Relaxed crystal structures

Ag2SeO4 (Fddd), relaxed in HSEsol:
{"group": "Fddd", "origin": 2, "cell": {"a": 5.874, "b": 10.912, "c": 12.638}, "sites": [["Ag", "16f", 0.125, 0.4294, 0.125], ["Se", "8a", 0.125, 0.125, 0.125], ["O", "32h", 0.032, 0.2853, 0.4491]]}

AuSeO3 (P-1), relaxed in r2SCAN:
{"group": "P-1", "cell": {"a": 4.443, "b": 5.014, "c": 7.536, "alpha": 80.43, "beta": 79.5, "gamma": 86.08}, "sites": [["Au", "1a", 0, 0, 0], ["Au", "1b", 0, 0, 0.5], ["Se", "2i", 0.4624, 0.6246, 0.2444], ["O", "2i", 0.1873, 0.6461, 0.1046], ["O", "2i", 0.2614, 0.6723, 0.4489], ["O", "2i", 0.3899, 0.0544, 0.8211]]}

K2Se2O7 (C2/c), relaxed in r2SCAN:
{"group": "C2/c", "cell": {"a": 12.833, "b": 7.536, "c": 7.499, "beta": 93.84}, "sites": [["K", "8f", 0.1454, 0.1469, 0.3668], ["Se", "8f", 0.1064, 0.321, 0.8717], ["O", "4e", 0, 0.5655, 0.25], ["O", "8f", 0.0557, 0.1988, 0.0216], ["O", "8f", 0.1632, 0.2001, 0.7279], ["O", "8f", 0.174, 0.4889, 0.9462]]}
